Relaxed structures: Fm-3m Pt(111) on P6/mmm LaCu2(10-11)

10 cells of Pt(111) on 3 of LaCu2(10-11), with [10-1] along [11-2-3]; the film is strained by +4.2% and −1.7% in the plane and −1.5% along its normal. The learned potential PET-MAD placed the film on the substrate, for up to three pairs of terminations. DFT then relaxed up to 6 Å on each side of the interface, with the rest of the substrate held and the rest of the film rigid, and the same atoms of each slab alone.

The interface (Cu30La15Pt60), relaxed in r2SCAN+rVV10:
105
Lattice="-2.1417 5.3449 0 -10.7083 -5.3449 0 0 0 38.4" pbc="T T F"
Cu -8.574 -3.041 7.043
Cu -6.432 2.304 7.043
Cu -2.149 2.304 7.043
La -10.714 -5.213 7.165
La -8.572 0.132 7.165
La -4.289 0.132 7.165
Cu -10.716 -2.09 7.662
Cu -6.432 -2.09 7.662
Cu -4.291 3.255 7.662
Cu -10.707 -0.137 9.248
Cu -6.423 -0.137 9.248
Cu -2.14 -0.137 9.248
La -8.567 -2.408 9.881
La -6.425 2.937 9.881
La -2.142 2.937 9.881
Cu -10.707 -4.62 10.181
Cu -8.565 0.725 10.181
Cu -4.282 0.725 10.181
Cu -10.708 -2.906 12.004
Cu -6.425 -2.906 12.004
Cu -4.283 2.439 12.004
La -10.708 0.196 12.449
La -6.425 0.196 12.449
La -2.142 0.196 12.449
Cu -8.567 -2.047 12.894
Cu -4.283 -2.047 12.894
Cu -2.142 3.297 12.894
Cu -8.599 -0.254 14.629
Cu -4.275 -0.277 14.606
Cu -2.128 5.112 14.617
La -6.45 -2.56 15.13
La -10.691 -2.492 15.123
La -4.28 2.815 15.098
Cu -6.414 0.575 15.462
Cu -2.159 0.691 15.464
Cu -10.73 0.626 15.698
Cu -6.348 2.104 17.336
Cu -2.169 2.307 17.362
La -0.19 0.091 17.746
La -4.216 -0.165 17.8
La -8.505 -0.093 17.782
Cu -8.652 -3.265 17.932
Cu -6.295 -2.368 18.13
Cu -10.89 -1.927 18.078
Cu -4.26 2.855 18.246
Pt -6.74 1.742 19.891
Pt -2.193 3.303 19.895
Pt -11.097 0.002 19.954
Pt -7.341 -3.16 20.217
Pt -10.023 -2.706 20.203
Pt -5.717 -0.927 20.171
Pt -1.251 0.679 20.203
Pt -2.952 -1.409 20.267
Pt -3.984 1.282 20.267
Pt -8.391 -0.466 20.397
Pt -11.411 -1.559 22.34
Pt -10.328 -4.263 22.43
Pt -5.839 -2.613 22.447
Pt -3.464 4.325 22.429
Pt -8.618 -2.116 22.529
Pt -4.162 -0.414 22.503
Pt -6.895 0.11 22.518
Pt -9.732 0.591 22.494
Pt -2.426 1.709 22.491
Pt -5.265 2.257 22.47
Pt -8.842 -3.707 24.705
Pt -4.341 -2.075 24.696
Pt -7.114 -1.55 24.714
Pt -9.913 -1.026 24.686
Pt -2.591 0.047 24.696
Pt -5.395 0.607 24.709
Pt -8.197 1.128 24.711
Pt -0.886 2.187 24.675
Pt -3.685 2.73 24.699
Pt -1.959 4.836 24.661
Pt -7.311 -3.17 26.897
Pt -10.095 -2.636 26.897
Pt -5.597 -1.032 26.897
Pt -8.381 -0.498 26.897
Pt -11.166 0.037 26.897
Pt -1.1 0.571 26.897
Pt -3.884 1.106 26.897
Pt -6.668 1.64 26.897
Pt -2.171 3.243 26.897
Pt -4.955 3.778 26.897
Pt -10.285 -4.248 29.107
Pt -5.788 -2.644 29.107
Pt -8.572 -2.11 29.107
Pt -11.356 -1.575 29.107
Pt -4.074 -0.506 29.107
Pt -6.859 0.028 29.107
Pt -9.643 0.563 29.107
Pt -2.361 1.632 29.107
Pt -5.145 2.166 29.107
Pt -3.432 4.304 29.107
Pt -8.767 -3.72 31.358
Pt -11.551 -3.186 31.358
Pt -4.27 -2.117 31.358
Pt -7.054 -1.582 31.358
Pt -9.838 -1.048 31.358
Pt -12.622 -0.513 31.358
Pt -2.556 0.021 31.358
Pt -5.34 0.555 31.358
Pt -8.124 1.09 31.358
Pt -3.627 2.693 31.358

The strained slab of Fm-3m Pt(111) alone (Pt60), relaxed in r2SCAN+rVV10:
60
Lattice="-2.1417 5.3449 0 -10.7083 -5.3449 0 0 0 25.6" pbc="T T F"
Pt -7.394 -3.118 7.265
Pt -10.179 -2.583 7.266
Pt -5.68 -0.981 7.265
Pt -8.464 -0.447 7.265
Pt -11.25 0.09 7.265
Pt -1.186 0.626 7.265
Pt -3.968 1.159 7.265
Pt -6.752 1.692 7.265
Pt -2.256 3.297 7.265
Pt -5.039 3.831 7.265
Pt -10.344 -4.202 9.511
Pt -5.847 -2.599 9.512
Pt -8.63 -2.065 9.512
Pt -11.415 -1.53 9.512
Pt -4.134 -0.46 9.512
Pt -6.917 0.074 9.511
Pt -9.701 0.607 9.511
Pt -2.42 1.678 9.512
Pt -5.205 2.212 9.511
Pt -3.491 4.351 9.511
Pt -8.816 -3.69 11.71
Pt -4.32 -2.086 11.71
Pt -7.104 -1.551 11.711
Pt -9.888 -1.018 11.71
Pt -2.606 0.052 11.711
Pt -5.391 0.587 11.71
Pt -8.175 1.121 11.71
Pt -0.892 2.189 11.71
Pt -3.677 2.724 11.71
Pt -1.963 4.861 11.71
Pt -7.296 -3.167 13.905
Pt -10.08 -2.633 13.905
Pt -5.582 -1.029 13.905
Pt -8.367 -0.495 13.905
Pt -11.151 0.04 13.905
Pt -1.085 0.574 13.905
Pt -3.869 1.109 13.905
Pt -6.653 1.643 13.905
Pt -2.156 3.247 13.905
Pt -4.94 3.781 13.905
Pt -10.27 -4.245 16.115
Pt -5.773 -2.641 16.115
Pt -8.557 -2.107 16.115
Pt -11.341 -1.572 16.115
Pt -4.06 -0.503 16.115
Pt -6.844 0.031 16.115
Pt -9.628 0.566 16.115
Pt -2.346 1.635 16.115
Pt -5.13 2.169 16.115
Pt -3.417 4.307 16.115
Pt -8.752 -3.717 18.366
Pt -11.536 -3.183 18.366
Pt -4.255 -2.114 18.366
Pt -7.039 -1.579 18.366
Pt -9.823 -1.045 18.366
Pt -12.607 -0.51 18.366
Pt -2.541 0.024 18.366
Pt -5.325 0.559 18.366
Pt -8.11 1.093 18.366
Pt -3.612 2.697 18.366
